Relaxed crystal structures

CaIr2Ge2 (I4/mmm), relaxed in r2SCAN+rVV10:
{"group": "I4/mmm", "cell": {"a": 4.145, "c": 10.314}, "sites": [["Ca", "2a", 0, 0, 0], ["Ir", "4d", 0, 0.5, 0.25], ["Ge", "4e", 0, 0, 0.3757]]}

Ca2Ir2Ge (Immm), relaxed in r2SCAN+rVV10:
{"group": "Immm", "cell": {"a": 3.94, "b": 5.641, "c": 9.07}, "sites": [["Ca", "4i", 0, 0, 0.2948], ["Ir", "4g", 0, 0.2705, 0], ["Ge", "2b", 0, 0.5, 0.5]]}

Li2MgIr2 (I4/mmm), relaxed in r2SCAN+rVV10:
{"group": "I4/mmm", "cell": {"a": 2.71, "c": 20.32}, "sites": [["Mg", "2a", 0, 0, 0], ["Ir", "4e", 0, 0, 0.4025], ["Li", "4e", 0, 0, 0.1859]]}

MgIr2Al2 (I4/mmm), relaxed in r2SCAN+rVV10:
{"group": "I4/mmm", "cell": {"a": 3.135, "c": 14.517}, "sites": [["Mg", "2a", 0, 0, 0], ["Ir", "4e", 0, 0, 0.3849], ["Al", "4e", 0, 0, 0.1968]]}

LiIr2Zn2 (R-3m), relaxed in r2SCAN+rVV10:
{"group": "R-3m", "cell": {"a": 2.724, "c": 31.677}, "sites": [["Li", "3a", 0, 0, 0], ["Ir", "6c", 0, 0, 0.2654], ["Zn", "6c", 0, 0, 0.1334]]}

YIr2Si2 (I4/mmm), relaxed in r2SCAN+rVV10:
{"group": "I4/mmm", "cell": {"a": 4.051, "c": 9.91}, "sites": [["Y", "2a", 0, 0, 0], ["Ir", "4d", 0, 0.5, 0.25], ["Si", "4e", 0, 0, 0.3781]]}

SrMg2Ir2 (I4/mmm), relaxed in r2SCAN:
{"group": "I4/mmm", "cell": {"a": 4.397, "c": 10.942}, "sites": [["Sr", "2a", 0, 0, 0], ["Mg", "4d", 0, 0.5, 0.25], ["Ir", "4e", 0, 0, 0.3893]]}

CsIr2Bi2 (I4/mmm), relaxed in r2SCAN:
{"group": "I4/mmm", "cell": {"a": 4.243, "c": 16.272}, "sites": [["Cs", "2a", 0, 0, 0], ["Ir", "4d", 0, 0.5, 0.25], ["Bi", "4e", 0, 0, 0.3504]]}

CaIr2Si2 (I4/mmm), relaxed in r2SCAN+rVV10:
{"group": "I4/mmm", "cell": {"a": 4.079, "c": 9.933}, "sites": [["Ca", "2a", 0, 0, 0], ["Ir", "4d", 0, 0.5, 0.25], ["Si", "4e", 0, 0, 0.3744]]}

SrIr2Si2 (I4/mmm), relaxed in r2SCAN+rVV10:
{"group": "I4/mmm", "cell": {"a": 4.12, "c": 10.372}, "sites": [["Sr", "2a", 0, 0, 0], ["Ir", "4d", 0, 0.5, 0.25], ["Si", "4e", 0, 0, 0.3678]]}
